Relaxed structures: R-3c Cr2O3(0001) on P63mc CuI(0001)A

3 cells of Cr2O3(0001) on 4 of CuI(0001)A, with [01-10] along [11-20]; the film is strained by −1.5% and −1.5% in the plane and +1.1% along its normal. The learned potential PET-MAD placed the film on the substrate, for up to three pairs of terminations. DFT then relaxed up to 6 Å on each side of the interface, with the rest of the substrate held and the rest of the film rigid, and the same atoms of each slab alone.

The interface (48 Cr, 28 Cu, 28 I and 72 O atoms), relaxed in r2SCAN+rVV10:
176
Lattice="8.4318 0 0 -4.2159 7.3022 0 0 0 53.76" pbc="T T F"
I 2.117 1.136 6.745
I -0.049 4.907 6.734
I 6.332 1.219 6.819
I 4.294 4.907 6.757
Cu 2.114 3.651 7.472
Cu -0.004 2.416 7.707
Cu 4.243 2.422 7.71
Cu 2.125 6.109 7.713
Cu -2.081 6.076 7.875
I 0 2.435 10.341
I 4.213 2.435 10.343
I 2.106 6.084 10.342
I -2.109 6.086 10.411
Cu 2.108 1.217 11.251
Cu 6.324 1.217 11.251
Cu 0 4.868 11.251
Cu 4.216 4.868 11.251
I 2.108 1.217 13.834
I 6.324 1.217 13.834
I 0 4.868 13.834
I 4.216 4.868 13.834
Cu 0 2.434 14.732
Cu 4.216 2.434 14.732
Cu -2.108 6.085 14.732
Cu 2.108 6.085 14.732
I 0 2.434 17.316
I 4.216 2.434 17.316
I -2.108 6.085 17.316
I 2.108 6.085 17.316
Cu 2.108 1.217 18.215
Cu 6.324 1.217 18.215
Cu 0 4.868 18.215
Cu 4.216 4.868 18.215
I 2.108 1.217 20.797
I 6.324 1.217 20.797
I 0 4.868 20.797
I 4.216 4.868 20.797
Cu 0 2.434 21.696
Cu 4.216 2.434 21.696
Cu -2.108 6.085 21.696
Cu 2.108 6.085 21.696
I -0.055 2.45 24.274
I 4.255 2.471 24.275
I -2.094 6.032 24.275
I 2.11 6.084 24.293
Cu 2.104 1.219 24.858
Cu 6.303 1.199 25.257
Cu 0.023 4.867 25.258
Cu 4.206 4.892 25.259
I 2.099 1.217 27.488
I 6.264 1.181 27.825
I 0.052 4.84 27.826
I 4.201 4.933 27.827
Cu -0.043 2.375 28.779
Cu 4.174 2.49 28.78
Cu -2.046 6.084 28.781
Cr 2.09 6.091 30.072
Cr 6.304 3.657 30.177
Cr 2.09 1.223 30.291
O 0.54 2.068 30.711
O 3.598 2.143 30.708
O -2.084 6.76 30.708
O 2.139 4.424 30.819
O 0.62 6.883 30.817
O 3.508 6.968 30.819
O 6.348 1.987 30.878
O -0.701 4.529 30.878
O 4.837 4.457 30.879
Cr 4.917 1.205 31.84
Cr 0.691 3.681 31.84
Cr 4.876 6.086 31.84
Cr 7.692 1.22 32.035
Cr 3.501 3.675 32.035
Cr -0.709 6.077 32.035
O 0.679 0.328 33.082
O 3.569 0.451 33.081
O 6.229 0.474 33.114
O 4.876 2.743 33.111
O -0.621 2.878 33.111
O 2.018 2.892 33.082
O 0.667 5.183 33.114
O 3.586 5.315 33.114
O -2.205 5.352 33.111
Cr 2.089 1.223 34.077
Cr 6.305 3.657 34.069
Cr 2.089 6.091 34.083
Cr 4.895 1.228 34.424
Cr 0.682 3.651 34.424
Cr 4.906 6.093 34.424
O 0.783 1.975 35.4
O 3.393 1.977 35.401
O 6.305 2.151 35.4
O -0.823 4.411 35.401
O 4.999 4.41 35.4
O 2.089 4.585 35.4
O 0.783 6.844 35.4
O 3.393 6.845 35.401
O -2.126 7.019 35.4
Cr 7.71 1.223 36.373
Cr 3.494 3.658 36.373
Cr -0.721 6.092 36.373
Cr 2.089 1.224 36.724
Cr 6.305 3.658 36.724
Cr 2.089 6.092 36.724
O 3.493 0.296 37.697
O 0.584 0.471 37.697
O 6.406 0.47 37.697
O -0.723 2.73 37.697
O 2.19 2.904 37.697
O 4.8 2.905 37.697
O 3.493 5.164 37.697
O -2.026 5.338 37.697
O 0.584 5.339 37.697
Cr 4.899 1.223 38.668
Cr 0.683 3.657 38.668
Cr 4.899 6.091 38.668
Cr 7.71 1.223 39.022
Cr 3.494 3.657 39.022
Cr -0.722 6.091 39.022
O 3.593 1.975 39.992
O 6.204 1.977 39.993
O 0.684 2.151 39.992
O -0.623 4.41 39.992
O 1.988 4.411 39.993
O 4.9 4.585 39.992
O -2.228 6.845 39.993
O 3.593 6.844 39.992
O 0.684 7.019 39.992
Cr 2.089 1.223 40.966
Cr 6.305 3.658 40.966
Cr 2.089 6.092 40.966
Cr 4.9 1.224 41.317
Cr 0.684 3.658 41.317
Cr 4.9 6.092 41.317
O 6.304 0.296 42.29
O 0.785 0.47 42.29
O 3.395 0.471 42.29
O 2.088 2.73 42.29
O -0.821 2.905 42.29
O 5.001 2.904 42.29
O -2.128 5.164 42.29
O 0.785 5.338 42.29
O 3.395 5.339 42.29
Cr 7.709 1.223 43.155
Cr 3.493 3.657 43.155
Cr -0.723 6.091 43.155
Cr 2.089 1.223 43.712
Cr 6.304 3.657 43.712
Cr 2.089 6.091 43.712
O 0.581 1.984 44.583
O 6.401 1.97 44.581
O 3.503 2.15 44.582
O 2.185 4.404 44.581
O 4.797 4.418 44.583
O -0.713 4.584 44.582
O -2.031 6.838 44.581
O 0.581 6.852 44.583
O 3.503 7.018 44.582
Cr 4.9 1.223 45.597
Cr 0.684 3.657 45.597
Cr 4.9 6.091 45.597
Cr 7.712 1.223 45.931
Cr 3.496 3.657 45.931
Cr -0.72 6.091 45.931
O 0.608 0.296 46.871
O 3.633 0.403 46.87
O 6.245 0.537 46.871
O 4.824 2.73 46.871
O -0.582 2.837 46.87
O 2.029 2.971 46.871
O 0.608 5.164 46.871
O 3.633 5.271 46.87
O -2.187 5.405 46.871
Cr 2.089 1.224 47.063
Cr 6.305 3.658 47.063
Cr 2.089 6.092 47.063

The strained slab of R-3c Cr2O3(0001) alone (48 Cr and 72 O atoms), relaxed in r2SCAN+rVV10:
120
Lattice="8.4318 0 0 -4.2159 7.3022 0 0 0 30.24" pbc="T T F"
Cr 2.087 1.226 6.593
Cr 6.303 3.66 6.593
Cr 2.087 6.094 6.593
O 6.353 1.947 7.076
O 0.579 2.04 7.076
O 3.547 2.125 7.076
O 2.137 4.381 7.076
O 4.795 4.474 7.076
O -0.669 4.559 7.076
O -2.079 6.815 7.076
O 0.579 6.908 7.076
O 3.547 6.993 7.076
Cr 4.898 1.226 8.111
Cr 0.682 3.66 8.111
Cr 4.898 6.094 8.11
Cr 7.709 1.226 8.314
Cr 3.493 3.66 8.314
Cr -0.723 6.094 8.314
O 0.671 0.32 9.377
O 3.581 0.452 9.377
O 6.228 0.471 9.376
O 4.887 2.754 9.377
O -0.635 2.886 9.377
O 2.012 2.905 9.376
O 0.671 5.189 9.377
O -2.204 5.339 9.376
O 3.581 5.32 9.377
Cr 2.088 1.225 10.356
Cr 6.304 3.66 10.356
Cr 2.088 6.093 10.356
Cr 4.899 1.226 10.698
Cr 0.683 3.66 10.698
Cr 4.899 6.094 10.698
O 0.783 1.978 11.675
O 3.393 1.979 11.676
O 6.306 2.153 11.675
O -0.823 4.414 11.676
O 4.999 4.412 11.675
O 2.09 4.587 11.675
O 0.783 6.846 11.675
O 3.393 6.848 11.676
O -2.126 7.021 11.675
Cr 7.711 1.226 12.648
Cr 3.495 3.66 12.648
Cr -0.721 6.094 12.648
Cr 2.09 1.226 12.999
Cr 6.306 3.66 12.999
Cr 2.09 6.094 12.999
O 3.493 0.298 13.972
O 0.585 0.473 13.972
O 6.406 0.472 13.972
O -0.723 2.732 13.972
O 2.19 2.906 13.972
O 4.8 2.907 13.972
O 3.493 5.166 13.972
O -2.026 5.34 13.972
O 0.585 5.341 13.972
Cr 4.899 1.225 14.943
Cr 0.683 3.66 14.943
Cr 4.899 6.093 14.943
Cr 7.71 1.225 15.298
Cr 3.494 3.659 15.298
Cr -0.722 6.093 15.298
O 3.593 1.978 16.267
O 6.204 1.979 16.268
O 0.684 2.153 16.268
O -0.622 4.412 16.267
O 1.988 4.414 16.268
O 4.9 4.587 16.268
O -2.228 6.848 16.268
O 3.593 6.846 16.267
O 0.684 7.021 16.268
Cr 2.089 1.226 17.241
Cr 6.305 3.66 17.241
Cr 2.089 6.094 17.241
Cr 4.9 1.226 17.592
Cr 0.684 3.66 17.592
Cr 4.9 6.094 17.592
O 6.304 0.298 18.565
O 0.785 0.472 18.565
O 3.395 0.473 18.565
O 2.088 2.732 18.565
O -0.821 2.907 18.565
O 5.001 2.906 18.565
O -2.128 5.166 18.565
O 0.785 5.34 18.565
O 3.395 5.341 18.565
Cr 7.709 1.225 19.431
Cr 3.493 3.659 19.431
Cr -0.722 6.093 19.431
Cr 2.089 1.225 19.987
Cr 6.305 3.659 19.987
Cr 2.089 6.093 19.987
O 0.581 1.986 20.858
O 6.401 1.972 20.856
O 3.503 2.152 20.857
O 2.185 4.406 20.856
O 4.797 4.42 20.858
O -0.713 4.586 20.857
O -2.031 6.84 20.856
O 0.581 6.854 20.858
O 3.503 7.02 20.857
Cr 4.9 1.225 21.872
Cr 0.684 3.659 21.872
Cr 4.9 6.093 21.872
Cr 7.712 1.225 22.206
Cr 3.496 3.659 22.206
Cr -0.72 6.093 22.206
O 0.609 0.298 23.146
O 3.634 0.405 23.145
O 6.245 0.539 23.146
O 4.824 2.732 23.146
O -0.582 2.839 23.145
O 2.029 2.973 23.146
O 0.609 5.166 23.146
O 3.634 5.273 23.145
O -2.187 5.407 23.146
Cr 2.09 1.226 23.338
Cr 6.305 3.66 23.338
Cr 2.09 6.094 23.338

The interface (48 Cr, 28 Cu, 28 I and 72 O atoms), relaxed in r2SCAN+rVV10:
176
Lattice="8.4318 0 0 -4.2159 7.3022 0 0 0 57.6" pbc="T T F"
I 2.118 1.129 6.96
I -0.067 4.915 6.961
I 4.31 4.908 6.962
Cu -2.094 6.086 8.07
Cu 0.807 2.893 8.203
Cu 3.43 2.89 8.208
Cu 2.121 5.162 8.204
I 0.019 2.446 10.615
I 4.207 2.445 10.617
I -2.103 6.089 10.632
I 2.113 6.071 10.616
Cu 2.115 1.213 11.522
Cu 6.332 1.219 11.487
Cu 0.001 4.875 11.522
Cu 4.229 4.874 11.522
I 2.108 1.217 14.099
I 6.324 1.217 14.099
I 0 4.868 14.099
I 4.216 4.868 14.099
Cu 0 2.434 14.998
Cu 4.216 2.434 14.998
Cu -2.108 6.085 14.998
Cu 2.108 6.085 14.998
I 0 2.434 17.581
I 4.216 2.434 17.581
I -2.108 6.085 17.581
I 2.108 6.085 17.581
Cu 2.108 1.217 18.48
Cu 6.324 1.217 18.48
Cu 0 4.868 18.48
Cu 4.216 4.868 18.48
I 2.108 1.217 21.063
I 6.324 1.217 21.063
I 0 4.868 21.063
I 4.216 4.868 21.063
Cu 0 2.434 21.962
Cu 4.216 2.434 21.962
Cu -2.108 6.085 21.962
Cu 2.108 6.085 21.962
I 0 2.434 24.545
I 4.216 2.434 24.545
I -2.108 6.085 24.545
I 2.108 6.085 24.545
Cu 2.143 1.311 25.572
Cu 6.286 1.307 25.626
Cu -0.013 4.866 25.732
Cu 4.209 4.953 25.704
Cu 4.198 1.769 27.206
Cu -2.157 5.406 27.205
Cu 2.111 5.379 27.196
I 2.042 0.625 28.013
I 6.328 0.618 28.098
I 4.193 4.224 28.228
I -0.034 4.389 28.287
Cu -0.088 1.931 29.035
I 0.599 1.518 31.363
Cr -0.55 2.032 33.844
Cr 3.652 4.466 33.936
Cr -0.566 6.903 33.933
O 6.439 1.157 34.44
O 3.603 1.312 34.417
O 2.195 3.566 34.417
O -0.612 3.72 34.432
O 5.162 3.653 34.409
O -2.019 6.001 34.415
O 0.946 6.091 34.41
O 3.609 6.178 34.417
O 0.915 1.23 34.494
Cr 0.84 4.464 35.448
Cr 5.066 2.034 35.45
Cr -3.373 6.898 35.463
Cr 2.255 6.906 35.65
Cr 2.248 2.039 35.667
Cr -1.965 4.46 35.653
O 7.945 0.344 36.73
O 2.164 0.373 36.724
O 5.074 0.504 36.715
O 3.735 2.789 36.719
O 6.377 2.807 36.722
O 0.86 2.945 36.728
O -0.486 5.221 36.716
O 2.163 5.244 36.712
O 5.076 5.365 36.722
Cr -0.56 2.031 37.696
Cr 3.656 4.468 37.697
Cr -0.558 6.9 37.697
Cr 5.062 2.033 38.041
Cr 0.847 4.467 38.04
Cr -3.369 6.899 38.044
O 3.655 1.105 39.018
O 0.746 1.279 39.019
O 6.569 1.278 39.018
O -0.561 3.539 39.018
O 2.353 3.712 39.018
O 4.962 3.713 39.019
O 3.655 5.973 39.018
O -1.863 6.146 39.018
O 0.746 6.148 39.019
Cr 2.252 2.032 39.992
Cr -1.964 4.466 39.992
Cr 2.252 6.9 39.992
Cr -0.558 2.032 40.343
Cr 3.658 4.466 40.343
Cr -0.558 6.9 40.343
O 5.163 0.351 41.316
O 7.772 0.352 41.316
O 2.253 0.525 41.316
O 0.947 2.785 41.316
O 3.556 2.786 41.316
O 6.469 2.959 41.316
O -0.66 5.22 41.316
O 5.163 5.219 41.316
O 2.253 5.393 41.316
Cr 5.062 2.032 42.286
Cr 0.846 4.466 42.286
Cr -3.37 6.9 42.286
Cr 2.252 2.032 42.641
Cr -1.964 4.466 42.641
Cr 2.252 6.9 42.641
O 0.845 1.105 43.611
O 3.758 1.278 43.611
O 6.367 1.279 43.612
O 5.061 3.539 43.611
O -0.458 3.712 43.611
O 2.151 3.713 43.612
O 0.845 5.973 43.611
O -2.064 6.148 43.612
O 3.758 6.146 43.611
Cr -0.559 2.032 44.584
Cr 3.657 4.466 44.584
Cr -0.559 6.9 44.584
Cr 5.063 2.032 44.935
Cr 0.847 4.466 44.935
Cr -3.369 6.9 44.935
O 2.352 0.351 45.908
O 4.961 0.352 45.908
O 7.875 0.525 45.908
O 0.745 2.786 45.908
O 6.568 2.785 45.908
O 3.659 2.959 45.908
O 2.352 5.219 45.908
O 4.961 5.22 45.908
O -0.557 5.393 45.908
Cr 2.251 2.033 46.774
Cr -1.965 4.467 46.774
Cr 2.251 6.901 46.774
Cr -0.559 2.032 47.33
Cr 3.656 4.466 47.33
Cr -0.559 6.9 47.33
O 6.459 1.105 48.2
O 0.95 1.271 48.2
O 3.562 1.285 48.202
O 2.243 3.539 48.2
O -0.654 3.719 48.202
O 5.166 3.705 48.2
O -1.973 5.973 48.2
O 0.95 6.139 48.2
O 3.562 6.153 48.202
Cr 5.062 2.031 49.216
Cr 0.847 4.465 49.216
Cr -3.369 6.899 49.216
Cr 2.252 2.03 49.549
Cr -1.964 4.465 49.549
Cr 2.252 6.899 49.549
O 7.935 0.284 50.489
O 2.113 0.416 50.49
O 5.14 0.524 50.49
O 3.719 2.718 50.489
O 6.329 2.85 50.49
O 0.924 2.958 50.49
O -0.497 5.152 50.489
O 2.113 5.284 50.49
O 5.14 5.392 50.49
Cr -0.558 2.032 50.681
Cr 3.658 4.466 50.681
Cr -0.558 6.9 50.681
